Relaxed surfaces of CsLa2Ir2Si7 (Cmcm)

Miller indices refer to the conventional cell with roughly a = 4.3 Å, b = 54.0 Å, c = 4.2 Å. A slab's termination, or an adsorbate's site, needn't be the most stable one. Unless it was free, the lattice is the bulk crystal's, which may come from another functional.

A (010) slab (2 Cs, 4 Ir, 4 La and 14 Si atoms), relaxed in PBEsol:
24
Lattice="4.2487 0 0 0 4.2802 0 0 0 40.3051" pbc="T T F"
Cs 3.187 2.14 8.167
Si 1.062 0 9.827
Si 3.187 0 11.122
Si 1.062 2.14 11.112
Ir 3.187 2.14 12.206
La 1.062 0 13.647
Si 3.187 2.14 14.543
Si 3.187 0 15.993
Si 1.062 2.14 16.004
Ir 1.062 0 17.07
La 3.187 2.14 18.446
Si 1.062 0 19.482
Si 3.187 0 20.823
La 1.062 2.14 21.859
Ir 3.187 0 23.235
Si 1.062 0 24.312
Si 3.187 2.14 24.301
Si 1.062 2.14 25.762
La 3.187 0 26.659
Ir 1.062 2.14 28.099
Si 1.062 0 29.183
Si 3.187 2.14 29.193
Si 3.187 0 30.478
Cs 1.062 2.14 32.138

A (010) slab with Cs2 beyond the crystal's formula (6 Cs, 8 Ir, 8 La and 28 Si atoms), relaxed in PBEsol:
50
Lattice="6.0309 0 0 0.0446 6.0307 0 0 0 46.4237" pbc="T T F"
Cs 2.268 0.753 6.583
Cs 5.283 0.754 11.173
Cs 2.289 3.769 11.173
Si 2.267 0.754 12.88
Si 5.305 3.769 12.893
Si 0.772 2.26 14.176
Si 3.784 2.26 14.165
Si 0.794 5.278 14.165
Si 3.807 5.278 14.176
Ir 5.283 0.754 15.266
Ir 2.289 3.769 15.266
La 2.267 0.754 16.701
La 5.305 3.769 16.698
Si 5.283 0.754 17.602
Si 2.289 3.769 17.602
Si 0.77 2.262 19.052
Si 3.786 2.262 19.063
Si 0.793 5.277 19.063
Si 3.808 5.277 19.052
Ir 2.267 0.754 20.131
Ir 5.305 3.769 20.131
La 5.283 0.754 21.501
La 2.289 3.769 21.501
Si 2.267 0.754 22.539
Si 5.305 3.769 22.539
Si 0.771 2.262 23.885
Si 3.808 5.277 23.885
La 3.786 2.261 24.923
La 0.793 5.277 24.923
Ir 0.771 2.261 26.292
Ir 3.808 5.277 26.293
Si 2.267 0.754 27.372
Si 5.283 0.754 27.361
Si 2.289 3.769 27.361
Si 5.305 3.769 27.372
Si 3.786 2.261 28.821
Si 0.793 5.277 28.821
La 0.771 2.261 29.726
La 3.808 5.277 29.723
Ir 3.786 2.261 31.158
Ir 0.793 5.277 31.158
Si 2.268 0.753 32.248
Si 5.304 3.77 32.248
Si 5.281 0.752 32.258
Si 2.291 3.771 32.258
Si 0.771 2.261 33.53
Si 3.808 5.277 33.544
Cs 3.786 2.261 35.251
Cs 0.793 5.277 35.251
Cs 3.808 5.278 39.84

A (010) slab with Cs2 beyond the crystal's formula (4 Cs, 4 Ir, 4 La and 14 Si atoms), relaxed in PBEsol:
26
Lattice="4.2487 0 0 0 4.2802 0 0 0 46.4237" pbc="T T F"
Cs 1.062 2.14 6.546
Cs 3.187 0 11.176
Si 1.062 2.14 12.897
Si 1.062 0 14.169
Si 3.187 2.14 14.179
Ir 3.187 0 15.267
La 1.062 2.14 16.701
Si 3.187 0 17.602
Si 1.062 0 19.062
Si 3.187 2.14 19.051
Ir 1.062 2.14 20.129
La 3.187 0 21.505
Si 1.062 2.14 22.54
Si 3.187 2.14 23.883
La 1.062 0 24.919
Ir 3.187 2.14 26.295
Si 3.187 0 27.362
Si 1.062 2.14 27.373
Si 1.062 0 28.821
La 3.187 2.14 29.723
Ir 1.062 0 31.157
Si 1.062 2.14 32.245
Si 3.187 0 32.255
Si 3.187 2.14 33.527
Cs 1.062 0 35.248
Cs 3.187 2.14 39.877
